Relaxed point defects in GaAlN2 (P-4m2)

Each is one defect in a periodic cell, named by the atoms that it adds and removes. Nearby atoms may have rearranged, and its site needn't be the most stable one. Unless it was free, the lattice is the bulk crystal's, which may come from another functional.

One interstitial Ga atom (Al40Ga41N80, charge +3), loosely relaxed in r2SCAN:
161
Lattice="6.2739 6.2739 0 -6.2739 6.2739 0 0 0 22.1432" pbc="T T T"
N -3.083 4.693 1.105
N -0.001 4.698 1.136
N 3.08 4.692 1.106
N -0.001 7.849 1.136
N -3.083 7.855 1.106
N 3.081 7.854 1.106
N 0 1.541 1.173
N -0.001 11.005 1.173
Ga -1.755 1.756 2.282
Ga 1.752 1.755 2.281
Ga -1.538 4.735 2.287
Ga 1.536 4.735 2.288
Ga 6.272 6.272 2.288
Ga -1.539 7.812 2.287
Ga 1.537 7.812 2.288
Ga -1.757 10.789 2.281
Ga 1.755 10.791 2.282
N -4.731 6.273 3.4
N -1.576 6.273 3.439
N 1.574 6.273 3.439
N 4.729 6.274 3.401
N -1.582 3.187 3.468
N 1.58 3.187 3.468
N -1.582 9.36 3.468
N 1.581 9.36 3.468
Ga -0.001 3.156 4.621
Ga -3.098 6.273 4.637
Ga -0.001 6.273 4.617
Ga 3.097 6.273 4.637
Ga -0.001 9.391 4.621
Ga 3.136 3.136 4.659
Ga 3.136 9.41 4.659
Ga 0 0 4.843
N -3.148 4.714 5.748
N -0.001 4.709 5.746
N 3.146 4.714 5.748
N -3.148 7.832 5.748
N -0.001 7.837 5.745
N 3.146 7.832 5.748
N -0.001 1.608 5.78
N -0.001 10.939 5.78
Al -1.565 4.71 6.84
Al 1.563 4.71 6.839
Al -1.565 7.837 6.84
Al 1.563 7.836 6.839
Al -4.693 4.696 6.863
Al 4.69 4.696 6.862
Al -4.693 7.851 6.863
Al 4.691 7.851 6.862
N -1.574 3.144 7.874
N 1.571 3.145 7.874
N -4.709 6.273 7.872
N -1.57 6.273 7.871
N 1.568 6.273 7.871
N 4.706 6.273 7.873
N -1.574 9.402 7.874
N 1.571 9.402 7.874
Al -0.001 3.142 8.969
Al 3.136 3.136 8.974
Al -3.135 6.273 8.97
Al -0.001 6.273 8.967
Al 3.132 6.273 8.97
Al 6.273 6.273 8.972
Al -0.001 9.405 8.969
Al 3.136 9.41 8.974
N -0.001 1.571 10.007
N -3.14 4.706 10.011
N -0.001 4.707 10.011
N 3.138 4.706 10.011
N -3.14 7.841 10.011
N -0.001 7.84 10.011
N 3.138 7.841 10.01
N -0.001 10.976 10.007
Al -1.569 1.568 11.094
Al 1.566 1.568 11.094
Al -1.57 4.706 11.093
Al 1.568 4.706 11.093
Al 4.706 4.705 11.094
Al -1.57 7.841 11.093
Al 1.568 7.841 11.093
Al 1.567 10.979 11.093
N -1.569 3.137 12.146
N 1.568 3.137 12.146
N -4.707 6.274 12.146
N -1.57 6.274 12.147
N 1.568 6.274 12.147
N 4.706 6.273 12.146
N -1.569 9.41 12.146
N 1.568 9.41 12.146
Al -0.001 0 13.216
Al -3.138 3.137 13.215
Al -0.001 3.136 13.215
Al 3.136 3.136 13.215
Al -3.138 6.273 13.215
Al -0.001 6.274 13.215
Al 3.137 6.274 13.215
Al -0.001 9.411 13.215
N -0.001 1.567 14.285
N -3.137 4.705 14.284
N -0.001 4.705 14.283
N 3.135 4.705 14.284
N -3.137 7.842 14.284
N -0.001 7.843 14.283
N 3.135 7.842 14.284
N -0.001 10.98 14.284
Al 1.568 1.567 15.336
Al -4.706 4.706 15.336
Al -1.568 4.705 15.336
Al 1.566 4.705 15.337
Al 4.704 4.706 15.336
Al -1.568 7.842 15.336
Al 1.566 7.842 15.337
Al 4.704 7.841 15.336
N -1.568 3.135 16.403
N 1.567 3.135 16.402
N -4.703 6.273 16.406
N -1.566 6.273 16.403
N 1.565 6.273 16.403
N 4.702 6.273 16.406
N -1.568 9.412 16.402
N 1.566 9.412 16.403
Ga -0.001 3.141 17.528
Ga 3.136 3.136 17.522
Ga -3.132 6.273 17.528
Ga -0.001 6.274 17.533
Ga 3.131 6.274 17.528
Ga 6.273 6.273 17.524
Ga -0.001 9.406 17.528
Ga 3.136 9.41 17.522
N -0.001 1.566 18.693
N -3.126 4.701 18.693
N -0.001 4.704 18.7
N 3.124 4.701 18.693
N -3.126 7.846 18.693
N -0.001 7.843 18.7
N 3.124 7.846 18.693
N -0.001 10.981 18.693
Ga -1.58 1.582 19.776
Ga 1.578 1.582 19.776
Ga -1.564 4.71 19.808
Ga 1.562 4.711 19.808
Ga -1.564 7.837 19.808
Ga 1.562 7.836 19.808
Ga -1.58 10.964 19.777
Ga 1.578 10.964 19.777
N -4.665 6.273 20.948
N 4.664 6.274 20.948
N -1.561 3.123 20.981
N 1.558 3.123 20.981
N -1.564 6.273 20.986
N 1.562 6.273 20.987
N -1.56 9.424 20.982
N 1.558 9.424 20.982
Ga 0 0 21.881
Ga 3.135 3.136 22.057
Ga -0.002 3.177 22.08
Ga -3.121 6.274 22.096
Ga -0.001 6.274 22.104
Ga 3.119 6.273 22.096
Ga -0.001 9.371 22.081
Ga 3.136 9.41 22.058

One interstitial Ga atom (Al40Ga41N80, charge +1), loosely relaxed in r2SCAN:
161
Lattice="6.2739 6.2739 0 -6.2739 6.2739 0 0 0 22.1432" pbc="T T T"
N -0.182 1.623 0.95
N -0.088 10.908 1.041
N -3.172 4.701 1.143
N -0.032 4.685 1.141
N 3.08 4.67 1.113
N -3.16 7.831 1.096
N -0.054 7.82 1.143
N 3.073 7.834 1.118
Ga 1.411 1.588 1.917
Ga 4.661 4.677 2.22
Ga 4.647 7.816 2.245
Ga 1.478 10.951 2.204
Ga -1.603 4.697 2.28
Ga 1.544 4.69 2.266
Ga -1.617 7.819 2.296
Ga 1.526 7.829 2.27
N -5.405 6.304 2.955
N -1.577 3.116 3.417
N 1.521 6.244 3.426
N 4.464 6.239 3.378
N -1.545 9.406 3.431
N 1.578 9.419 3.428
N 1.583 3.027 3.474
N -1.506 6.25 3.458
Ga -4.61 7.39 4.264
Ga 5.955 6.089 4.502
Ga -3.129 3.138 4.583
Ga -0.063 3.21 4.581
Ga 0.035 6.278 4.62
Ga 3.031 6.288 4.611
Ga 0.03 9.375 4.584
Ga -3.008 9.482 4.658
Ga -2.813 6.256 4.864
N 0.109 1.534 5.666
N 0.002 10.953 5.744
N -3.043 4.636 5.836
N 0.039 4.704 5.776
N 3.161 4.745 5.788
N 0.073 7.843 5.775
N 3.184 7.851 5.752
N -2.954 8.01 5.981
Al -1.513 1.56 6.811
Al -4.671 4.716 6.81
Al 1.633 7.857 6.844
Al -1.493 4.68 6.892
Al 1.603 4.713 6.855
Al -4.606 7.864 6.924
Al -1.416 7.895 6.949
Al -1.536 10.979 6.867
N -1.497 3.103 7.901
N 1.601 3.162 7.926
N -4.661 6.27 7.892
N -1.498 6.269 7.919
N 1.616 6.285 7.898
N 4.762 6.288 7.884
N 1.613 9.428 7.891
N -1.48 9.464 7.972
Al -3.09 3.135 8.969
Al 0.044 3.134 9.006
Al -6.229 6.278 8.984
Al -3.085 6.27 8.978
Al 0.062 6.276 9
Al 3.184 6.286 8.975
Al -3.082 9.426 8.995
Al 0.076 9.439 9.015
N 0.04 1.565 10.043
N -3.095 4.702 10.027
N 0.038 4.707 10.045
N 3.175 4.723 10.038
N -3.101 7.843 10.026
N 0.047 7.85 10.041
N 3.175 7.848 10.031
N 0.051 11.002 10.055
Al -1.536 1.57 11.112
Al -4.661 4.714 11.118
Al -1.536 4.708 11.112
Al 1.606 4.71 11.115
Al -4.668 7.841 11.113
Al -1.533 7.845 11.106
Al 1.609 7.845 11.115
Al -1.531 10.988 11.113
N -1.546 3.139 12.164
N 1.595 3.138 12.164
N -4.674 6.278 12.172
N -1.546 6.277 12.163
N 1.594 6.277 12.169
N 4.727 6.279 12.169
N -1.546 9.413 12.16
N 1.596 9.415 12.166
Al -3.115 3.138 13.238
Al 0.02 3.137 13.233
Al -6.253 6.275 13.234
Al -3.113 6.276 13.241
Al 0.02 6.275 13.235
Al 3.158 6.274 13.24
Al -3.115 9.411 13.235
Al 0.02 9.412 13.232
N 0.008 1.57 14.292
N -3.127 4.705 14.297
N 0.008 4.705 14.293
N 3.146 4.703 14.295
N -3.127 7.844 14.297
N 0.007 7.844 14.292
N 3.146 7.843 14.296
N 0.008 10.979 14.291
Al -1.562 1.567 15.358
Al -4.702 4.704 15.356
Al -1.562 4.703 15.359
Al 1.573 4.702 15.357
Al -4.702 7.842 15.356
Al -1.562 7.842 15.358
Al 1.573 7.842 15.356
Al -1.562 10.977 15.358
N -1.574 3.134 16.41
N 1.56 3.133 16.407
N -4.717 6.274 16.402
N -1.574 6.273 16.405
N 1.563 6.272 16.401
N 4.702 6.272 16.405
N -1.574 9.408 16.409
N 1.561 9.409 16.405
Ga 3.125 3.129 17.549
Ga -3.152 6.272 17.541
Ga -0.005 6.271 17.544
Ga 3.129 6.271 17.544
Ga 3.125 9.408 17.549
Ga -0.009 3.131 17.555
Ga 6.265 6.27 17.553
Ga -0.008 9.406 17.551
N -0.026 1.562 18.702
N -3.174 4.709 18.683
N -0.022 4.705 18.69
N 3.109 4.701 18.682
N -3.167 7.832 18.691
N -0.019 7.834 18.691
N 3.108 7.836 18.687
N -0.022 10.975 18.695
Ga 1.541 1.557 19.83
Ga -1.607 4.716 19.797
Ga 1.546 4.707 19.817
Ga 4.673 4.688 19.808
Ga -1.595 7.82 19.81
Ga 1.546 7.831 19.826
Ga 4.667 7.836 19.822
Ga 1.541 10.965 19.831
N -1.653 3.159 20.931
N -1.616 9.385 20.941
N 1.527 3.137 20.963
N -4.741 6.262 20.986
N -1.592 6.26 20.977
N 1.526 6.264 20.98
N 4.637 6.253 20.951
N 1.527 9.393 20.975
Ga -0.088 3.197 22.023
Ga 3.109 3.134 22.072
Ga -3.159 6.242 22.096
Ga 6.198 6.23 22.071
Ga -0.031 6.263 22.126
Ga 3.089 6.262 22.111
Ga -0.06 9.354 22.078
Ga 3.089 9.402 22.113

One interstitial Ga atom (Al40Ga41N80, charge +2, atomic moments summing to 0.7 μB), loosely relaxed in r2SCAN:
161
Lattice="6.2739 6.2739 0 -6.2739 6.2739 0 0 0 22.1432" pbc="T T T"
N -3.082 4.691 1.104
N -0.001 4.704 1.133
N 3.08 4.691 1.104
N -0.001 7.843 1.133
N -3.081 7.856 1.104
N 3.08 7.856 1.104
N 0 1.564 1.156
N -0.001 10.983 1.156
Ga -1.747 1.75 2.283
Ga 1.746 1.75 2.283
Ga -1.538 4.735 2.288
Ga 1.537 4.735 2.288
Ga 6.273 6.273 2.287
Ga -1.538 7.812 2.288
Ga 1.537 7.812 2.288
Ga -1.747 10.797 2.283
Ga 1.746 10.797 2.283
N -4.717 6.274 3.426
N -1.571 6.273 3.446
N 1.569 6.273 3.446
N 4.715 6.274 3.427
N -1.584 3.19 3.475
N 1.582 3.19 3.475
N -1.584 9.357 3.475
N 1.582 9.357 3.475
Ga -0.001 3.153 4.618
Ga -3.097 6.273 4.639
Ga -0.001 6.273 4.617
Ga 3.096 6.273 4.64
Ga -0.001 9.394 4.618
Ga 3.136 3.136 4.659
Ga 3.136 9.41 4.659
Ga -0.001 0 4.831
N -0.001 1.608 5.794
N -3.146 4.712 5.765
N -0.002 4.709 5.758
N 3.143 4.711 5.765
N -3.146 7.835 5.765
N -0.001 7.838 5.758
N 3.143 7.835 5.765
N -0.001 10.939 5.794
Al -1.565 4.709 6.84
Al 1.562 4.709 6.84
Al -1.565 7.838 6.84
Al 1.562 7.838 6.84
Al -4.694 4.695 6.863
Al 4.692 4.695 6.863
Al -4.694 7.851 6.863
Al 4.692 7.852 6.863
N -1.573 3.145 7.886
N 1.571 3.145 7.886
N -4.708 6.273 7.884
N -1.569 6.273 7.882
N 1.566 6.273 7.881
N 4.706 6.273 7.883
N -1.573 9.402 7.886
N 1.57 9.402 7.886
Al -0.001 3.139 8.97
Al 3.136 3.136 8.974
Al -3.135 6.273 8.969
Al -0.001 6.273 8.968
Al 3.132 6.273 8.969
Al 6.273 6.274 8.971
Al -0.001 9.407 8.97
Al 3.135 9.41 8.974
N -0.001 1.569 10.016
N -3.138 4.706 10.017
N -0.001 4.706 10.016
N 3.136 4.706 10.017
N -3.138 7.841 10.017
N -0.001 7.841 10.016
N 3.136 7.841 10.016
N -0.001 10.978 10.015
Al 1.568 1.567 11.093
Al -4.706 4.705 11.092
Al -1.569 4.705 11.093
Al 1.567 4.705 11.093
Al 4.704 4.706 11.092
Al -1.569 7.841 11.093
Al 1.567 7.841 11.093
Al 4.704 7.841 11.092
N -1.569 3.136 12.147
N 1.568 3.136 12.147
N -4.707 6.273 12.148
N -1.57 6.273 12.147
N 1.568 6.273 12.148
N 4.705 6.273 12.148
N -1.569 9.411 12.146
N 1.568 9.411 12.146
Al -0.001 0 13.215
Al -0.001 3.137 13.214
Al 3.136 3.137 13.214
Al -3.138 6.273 13.215
Al -0.001 6.273 13.214
Al 3.136 6.273 13.215
Al -0.001 9.41 13.214
Al 3.136 9.41 13.214
N -0.001 1.568 14.279
N -3.138 4.705 14.28
N -0.001 4.705 14.279
N 3.137 4.705 14.28
N -3.139 7.842 14.279
N -0.001 7.842 14.279
N 3.137 7.842 14.28
N -0.001 10.979 14.279
Al -1.569 1.568 15.336
Al 1.567 1.568 15.336
Al -1.569 4.706 15.334
Al 1.567 4.705 15.335
Al 4.705 4.705 15.336
Al -1.569 7.841 15.334
Al 1.567 7.841 15.335
Al 1.567 10.979 15.336
N -1.568 3.137 16.394
N 1.566 3.137 16.394
N -4.705 6.273 16.395
N -1.568 6.273 16.394
N 1.566 6.273 16.394
N 4.704 6.273 16.395
N -1.568 9.41 16.394
N 1.566 9.41 16.394
Ga -0.001 3.141 17.528
Ga 3.136 3.136 17.521
Ga -3.135 6.273 17.526
Ga -0.001 6.273 17.529
Ga 3.133 6.273 17.526
Ga 6.273 6.273 17.525
Ga -0.001 9.406 17.528
Ga 3.136 9.411 17.521
N -0.001 1.567 18.683
N -3.127 4.702 18.68
N -0.001 4.706 18.688
N 3.125 4.702 18.68
N -3.127 7.845 18.68
N -0.001 7.841 18.688
N 3.125 7.845 18.679
N -0.001 10.98 18.683
Ga -1.58 1.582 19.778
Ga 1.578 1.582 19.778
Ga -1.566 4.712 19.806
Ga 1.564 4.712 19.806
Ga -1.566 7.835 19.806
Ga 1.564 7.835 19.806
Ga -1.58 10.964 19.779
Ga 1.578 10.964 19.779
N -4.667 6.274 20.936
N 4.665 6.273 20.936
N -1.563 3.128 20.966
N 1.561 3.128 20.966
N -1.565 6.274 20.977
N 1.564 6.273 20.976
N -1.563 9.418 20.966
N 1.561 9.418 20.966
Ga -0.001 0 21.896
Ga 3.136 3.136 22.06
Ga -0.001 3.179 22.079
Ga -3.125 6.273 22.1
Ga -0.001 6.273 22.104
Ga 3.123 6.273 22.1
Ga -0.001 9.368 22.079
Ga 3.136 9.41 22.06

One interstitial Al atom (Al41Ga40N80, charge +3), loosely relaxed in r2SCAN:
161
Lattice="6.2739 6.2739 0 -6.2739 6.2739 0 0 0 22.1432" pbc="T T T"
Ga -0.179 3.314 0
Ga 3.316 3.315 0
Ga -2.958 6.096 0.001
Ga 6.096 6.097 0.001
Ga 0.028 6.302 0.001
Ga 3.108 6.301 0.001
Al -4.704 7.842 -0.002
Ga 0.028 9.383 0.001
Ga 3.108 9.383 0.001
N 0.076 1.569 1.083
N -3.21 7.843 1.081
N -0.012 7.842 1.149
N 3.149 7.842 1.148
N -3.124 4.657 1.178
N -0.013 4.753 1.178
N 3.149 4.753 1.178
N -0.013 10.931 1.178
Ga 1.568 4.719 2.33
Ga -1.552 7.842 2.331
Ga 1.568 7.842 2.325
Ga 4.686 7.843 2.332
Ga 1.568 10.965 2.33
Ga -1.569 4.705 2.367
Ga 4.705 4.705 2.367
Ga 1.567 1.568 2.539
N -1.551 3.125 3.44
N -1.588 6.285 3.44
N 1.568 6.277 3.439
N 4.723 6.285 3.44
N -1.588 9.399 3.44
N 1.568 9.407 3.439
N 1.568 3.173 3.479
N -4.706 6.237 3.479
Ga 0.002 6.281 4.616
Ga 3.133 6.281 4.616
Ga 0.002 9.403 4.616
Ga 3.133 9.403 4.616
Ga -0.015 3.147 4.651
Ga -3.124 6.264 4.651
Ga 6.259 6.264 4.651
Ga -3.124 9.421 4.651
N 0 1.569 5.746
N -3.134 4.693 5.743
N -0.006 4.718 5.743
N 3.14 4.718 5.743
N -3.14 7.842 5.747
N -0.003 7.842 5.738
N 3.137 7.842 5.738
N -0.006 10.967 5.743
Al 1.567 1.569 6.829
Al -1.57 4.706 6.83
Al 1.567 4.713 6.823
Al 4.704 4.705 6.829
Al -1.566 7.843 6.826
Al 1.567 7.842 6.819
Al 4.701 7.842 6.826
Al 1.567 10.972 6.823
N -1.569 3.136 7.864
N 1.567 3.141 7.86
N -4.707 6.27 7.86
N -1.571 6.275 7.864
N 1.567 6.277 7.863
N 4.705 6.274 7.864
N -1.57 9.41 7.864
N 1.567 9.407 7.863
Al 0 -0.001 8.948
Al -0.001 3.138 8.948
Al 3.135 3.138 8.948
Al -3.139 6.273 8.948
Al -0.001 6.275 8.948
Al 3.136 6.274 8.948
Al -0.001 9.41 8.948
Al 3.135 9.41 8.948
N 0 1.569 10.001
N -3.138 4.705 10.002
N 0 4.706 10.002
N 3.136 4.706 10.002
N -3.139 7.842 10.001
N -0.001 7.843 10.002
N 3.136 7.843 10.002
N 0 10.979 10.002
Al -1.569 1.569 11.071
Al 1.568 1.569 11.072
Al -4.706 4.706 11.072
Al -1.569 4.705 11.072
Al 1.568 4.705 11.072
Al 4.705 4.705 11.072
Al -1.569 7.842 11.071
Al 1.568 7.842 11.072
N -1.569 3.137 12.14
N 1.568 3.136 12.141
N -4.706 6.275 12.141
N -1.569 6.274 12.14
N 1.568 6.274 12.14
N 4.705 6.274 12.14
N -1.569 9.411 12.14
N 1.568 9.411 12.14
Al -0.002 0.001 13.196
Al -0.002 3.136 13.196
Al 3.137 3.136 13.196
Al -3.137 6.275 13.196
Al 0 6.274 13.195
Al 3.136 6.274 13.195
Al 0 9.41 13.195
Al 3.136 9.41 13.195
N -0.004 1.568 14.282
N -3.138 4.707 14.278
N 0 4.705 14.278
N 3.136 4.704 14.278
N -3.134 7.842 14.282
N 0.003 7.842 14.279
N 3.133 7.843 14.279
N 0 10.98 14.278
Al 1.568 1.568 15.315
Al -1.569 4.705 15.314
Al 1.568 4.709 15.317
Al 4.705 4.705 15.314
Al -1.562 7.842 15.32
Al 1.567 7.842 15.324
Al 4.697 7.842 15.32
Al 1.568 10.976 15.318
N -1.582 3.142 16.4
N 1.568 3.135 16.397
N -4.706 6.275 16.397
N -1.556 6.269 16.4
N 1.568 6.272 16.405
N 4.692 6.269 16.4
N -1.556 9.415 16.4
N 1.567 9.413 16.405
Ga -0.012 3.151 17.492
Ga 3.147 3.151 17.493
Ga -3.127 6.259 17.493
Ga 0.007 6.276 17.528
Ga 3.129 6.277 17.528
Ga 0.007 9.408 17.528
Ga 3.129 9.408 17.528
Ga -0.011 12.533 17.493
N -0.039 1.569 18.664
N -3.149 4.724 18.705
N 0.011 4.687 18.704
N 3.125 4.687 18.705
N -3.099 7.842 18.664
N 0.004 7.842 18.704
N 3.132 7.843 18.705
N 0.011 10.998 18.704
Ga 1.568 1.569 19.601
Ga -1.569 4.705 19.778
Ga 1.568 4.724 19.813
Ga 4.705 4.706 19.778
Ga -1.554 7.842 19.814
Ga 1.568 7.842 19.819
Ga 4.69 7.842 19.814
Ga 1.568 10.962 19.814
N -1.618 3.149 20.966
N -1.52 6.262 20.966
N 1.568 6.262 20.996
N 4.656 6.262 20.967
N -1.519 9.423 20.965
N 1.568 9.423 20.995
N 1.568 3.064 21.062
N -4.706 6.347 21.062

One interstitial Al atom (Al41Ga40N80, charge +2, atomic moments summing to 0.7 μB), loosely relaxed in r2SCAN:
161
Lattice="6.2739 6.2739 0 -6.2739 6.2739 0 0 0 22.1432" pbc="T T T"
Al 1.568 1.569 -0.001
Ga -0.18 3.316 0.001
Ga 3.316 3.316 0.001
Ga -2.958 6.095 0.001
Ga 6.094 6.095 0.001
Ga 0.028 6.302 0.001
Ga 3.108 6.302 0.001
Ga 0.028 9.383 0.001
Ga 3.108 9.383 0.001
N 0.074 1.568 1.092
N -3.211 7.842 1.092
N -3.124 4.653 1.187
N -0.014 4.758 1.187
N 3.15 4.758 1.187
N -0.011 7.842 1.156
N 3.148 7.842 1.156
N -0.015 10.927 1.187
Ga 1.568 4.718 2.332
Ga -1.556 7.842 2.331
Ga 1.568 7.842 2.328
Ga 4.691 7.842 2.331
Ga 1.568 10.967 2.332
Ga -1.569 4.705 2.37
Ga 4.705 4.705 2.37
Ga 1.568 1.568 2.541
N -1.552 3.125 3.456
N 1.568 3.174 3.498
N -4.706 6.236 3.497
N -1.587 6.285 3.457
N 1.568 6.278 3.454
N 4.722 6.285 3.456
N -1.587 9.399 3.457
N 1.568 9.407 3.454
Ga 0.002 6.281 4.62
Ga 3.134 6.281 4.62
Ga 0.002 9.403 4.62
Ga 3.134 9.403 4.62
Ga -0.015 3.147 4.656
Ga -3.124 6.264 4.656
Ga 6.259 6.264 4.656
Ga -3.124 9.421 4.656
N 0 1.569 5.763
N -3.133 4.692 5.76
N -0.006 4.718 5.76
N 3.141 4.718 5.76
N -3.139 7.842 5.764
N -0.002 7.842 5.754
N 3.138 7.842 5.755
N -0.006 10.966 5.76
Al 1.568 1.568 6.833
Al -1.569 4.705 6.834
Al 1.567 4.712 6.827
Al 4.705 4.705 6.834
Al -1.566 7.842 6.831
Al 1.568 7.842 6.824
Al 4.701 7.842 6.831
Al 1.567 10.972 6.827
N -1.569 3.136 7.875
N 1.568 3.141 7.87
N -4.706 6.27 7.87
N -1.57 6.274 7.875
N 1.568 6.277 7.873
N 4.705 6.274 7.875
N -1.57 9.41 7.875
N 1.568 9.408 7.873
Al 0 -0.001 8.949
Al 0 3.137 8.95
Al 3.136 3.138 8.95
Al -3.138 6.273 8.949
Al 0 6.274 8.95
Al 3.135 6.274 8.95
Al 0 9.41 8.95
Al 3.135 9.41 8.95
N 0.001 1.568 10.005
N -3.138 4.706 10.006
N 0 4.705 10.006
N 3.136 4.705 10.006
N -3.139 7.842 10.004
N -0.001 7.842 10.006
N 3.137 7.842 10.006
N 0 10.98 10.005
Al -1.569 1.568 11.071
Al 1.568 1.569 11.072
Al -4.706 4.706 11.072
Al -1.569 4.705 11.072
Al 1.568 4.705 11.072
Al 4.705 4.706 11.071
Al -1.569 7.842 11.071
Al 1.568 7.842 11.071
N -1.569 3.137 12.137
N 1.568 3.136 12.138
N -4.706 6.275 12.137
N -1.569 6.274 12.136
N 1.568 6.274 12.136
N 4.705 6.274 12.137
N -1.569 9.411 12.136
N 1.568 9.411 12.136
Al -0.001 0.001 13.194
Al -0.001 3.136 13.194
Al 3.137 3.137 13.193
Al -3.137 6.274 13.194
Al 0 6.275 13.193
Al 3.136 6.275 13.193
Al 0 9.41 13.193
Al 3.136 9.41 13.193
N -0.004 1.569 14.272
N -3.138 4.706 14.267
N 0 4.705 14.267
N 3.136 4.705 14.267
N -3.134 7.843 14.271
N 0.002 7.842 14.269
N 3.133 7.843 14.269
N 0 10.98 14.267
Al 1.568 1.569 15.31
Al -1.569 4.706 15.309
Al 1.568 4.709 15.312
Al 4.705 4.705 15.309
Al -1.562 7.842 15.316
Al 1.568 7.842 15.319
Al 4.698 7.842 15.316
Al 1.568 10.976 15.313
N -1.582 3.142 16.383
N 1.568 3.136 16.38
N -4.706 6.275 16.38
N -1.556 6.269 16.383
N 1.568 6.273 16.388
N 4.692 6.269 16.383
N -1.556 9.416 16.383
N 1.567 9.412 16.389
Ga -0.011 3.151 17.488
Ga 3.147 3.151 17.488
Ga -3.127 6.26 17.488
Ga 0.007 6.277 17.523
Ga 3.129 6.277 17.523
Ga 0.007 9.408 17.523
Ga 3.129 9.408 17.523
Ga -0.011 12.534 17.488
N -0.04 1.569 18.646
N -3.099 7.842 18.646
N -3.149 4.722 18.688
N 0.011 4.689 18.688
N 3.125 4.688 18.688
N 0.003 7.842 18.69
N 3.132 7.842 18.69
N 0.011 10.996 18.688
Ga 1.568 1.569 19.603
Ga -1.569 4.706 19.775
Ga 1.568 4.719 19.813
Ga 4.705 4.705 19.775
Ga -1.556 7.842 19.812
Ga 1.568 7.842 19.817
Ga 4.692 7.842 19.812
Ga 1.568 10.966 19.813
N -1.622 3.15 20.958
N -1.516 6.261 20.958
N 1.568 6.263 20.989
N 4.652 6.261 20.958
N -1.516 9.424 20.958
N 1.568 9.422 20.989
N 1.568 3.066 21.054
N -4.706 6.345 21.054

N in place of one Ga atom (Al40Ga39N81, charge +2), loosely relaxed in r2SCAN:
160
Lattice="6.2739 6.2739 0 -6.2739 6.2739 0 0 0 22.1432" pbc="T T T"
N -0.001 0 0
Ga -3.137 3.137 0.001
Ga 3.136 3.137 0
Ga -0.001 6.274 0.002
Ga -3.189 6.274 0.053
Ga 3.187 6.274 0.053
N -0.001 1.25 0.9
N 0 11.293 0.905
N 0 4.647 1.11
N -3.141 4.699 1.132
N 3.14 4.699 1.132
N -3.142 7.849 1.132
N 3.14 7.849 1.131
N 0 7.901 1.11
Ga -1.561 4.695 2.272
Ga 1.56 4.696 2.272
Ga -4.692 4.767 2.255
Ga 4.692 4.767 2.254
Ga -4.692 7.782 2.256
Ga 4.693 7.781 2.253
Ga -1.56 7.853 2.272
Ga 1.56 7.852 2.272
N -1.542 3.095 3.353
N 1.542 3.097 3.354
N -4.716 6.275 3.42
N -1.564 6.274 3.387
N 1.564 6.274 3.387
N 4.716 6.274 3.419
N -1.543 9.452 3.354
N 1.542 9.452 3.354
Ga -3.136 3.137 4.532
Ga 3.136 3.138 4.532
Ga 0 0 4.595
Ga -0.001 3.124 4.56
Ga -3.124 6.274 4.566
Ga 0 6.274 4.561
Ga 3.124 6.274 4.566
Ga 0 9.424 4.559
N 0 1.573 5.71
N -3.131 4.696 5.685
N 0 4.698 5.689
N 3.131 4.697 5.685
N 0 7.85 5.689
N -3.132 7.852 5.685
N 3.131 7.852 5.685
N 0 10.976 5.71
Al -1.574 1.573 6.778
Al 1.573 1.573 6.778
Al -4.701 4.701 6.778
Al -1.566 4.701 6.774
Al 1.566 4.701 6.774
Al 4.7 4.701 6.778
Al -1.566 7.847 6.774
Al 1.566 7.847 6.774
N -1.571 3.138 7.838
N 1.57 3.138 7.838
N -4.699 6.274 7.83
N -1.569 6.274 7.828
N 1.569 6.274 7.828
N 4.699 6.274 7.83
N -1.571 9.41 7.838
N 1.57 9.41 7.838
Al 0 0 8.917
Al -3.137 3.137 8.927
Al 0 3.137 8.924
Al 3.137 3.137 8.927
Al -3.135 6.274 8.923
Al 0 6.274 8.92
Al 3.135 6.274 8.923
Al 0 9.411 8.924
N 0 1.566 9.989
N -3.137 4.707 9.993
N 0 4.707 9.99
N 3.136 4.707 9.993
N -3.137 7.841 9.993
N 0 7.841 9.99
N 3.136 7.841 9.993
N 0 10.981 9.989
Al -1.567 1.567 11.071
Al 1.567 1.567 11.071
Al -4.707 4.707 11.071
Al -1.568 4.706 11.071
Al 1.567 4.706 11.071
Al 4.706 4.707 11.071
Al -1.568 7.841 11.071
Al 1.567 7.841 11.071
N -1.567 3.137 12.147
N 1.567 3.137 12.147
N -1.568 9.411 12.147
N 1.567 9.411 12.147
N -4.708 6.274 12.152
N -1.567 6.274 12.151
N 1.567 6.274 12.151
N 4.707 6.274 12.152
Al -0.001 0 13.225
Al -3.137 3.137 13.214
Al 0 3.139 13.219
Al 3.137 3.137 13.215
Al -3.137 6.274 13.218
Al 0 6.274 13.222
Al 3.137 6.274 13.218
Al -0.001 9.409 13.219
N -0.001 1.575 14.311
N -3.137 4.703 14.303
N -0.001 4.705 14.312
N 3.136 4.703 14.303
N -3.137 7.844 14.303
N -0.001 7.843 14.312
N 3.136 7.844 14.303
N -0.001 10.973 14.311
Al -1.574 1.573 15.364
Al 1.572 1.574 15.364
Al -4.701 4.7 15.364
Al -1.574 4.708 15.368
Al 1.572 4.708 15.368
Al 4.7 4.701 15.364
Al -1.574 7.84 15.368
Al 1.572 7.84 15.368
N -4.702 6.274 16.432
N 4.701 6.274 16.432
N -1.578 3.143 16.457
N 1.577 3.143 16.457
N -1.577 6.274 16.452
N 1.575 6.274 16.453
N -1.578 9.405 16.457
N 1.577 9.405 16.457
Ga -0.001 0 17.547
Ga -3.138 3.137 17.611
Ga -0.001 3.149 17.577
Ga 3.136 3.137 17.611
Ga -3.151 6.274 17.583
Ga -0.001 6.274 17.581
Ga 3.149 6.274 17.583
Ga -0.001 9.399 17.576
N -0.001 1.557 18.723
N -0.001 10.991 18.723
N -3.179 4.731 18.789
N -0.001 4.71 18.755
N 3.177 4.731 18.789
N -3.178 7.817 18.788
N -0.001 7.838 18.755
N 3.177 7.817 18.788
Ga -1.508 1.581 19.889
Ga 1.507 1.581 19.889
Ga -1.579 4.713 19.871
Ga 1.578 4.713 19.871
Ga -1.579 7.835 19.871
Ga 1.578 7.835 19.871
Ga -1.508 10.967 19.889
Ga 1.506 10.967 19.889
N -1.576 3.132 21.011
N 1.575 3.132 21.011
N -1.626 6.274 21.033
N 1.625 6.274 21.033
N -1.576 9.415 21.011
N 1.575 9.415 21.011
N -5.023 6.275 21.241
N 5.021 6.275 21.24
Ga -0.001 3.084 22.09
Ga -0.001 9.463 22.089
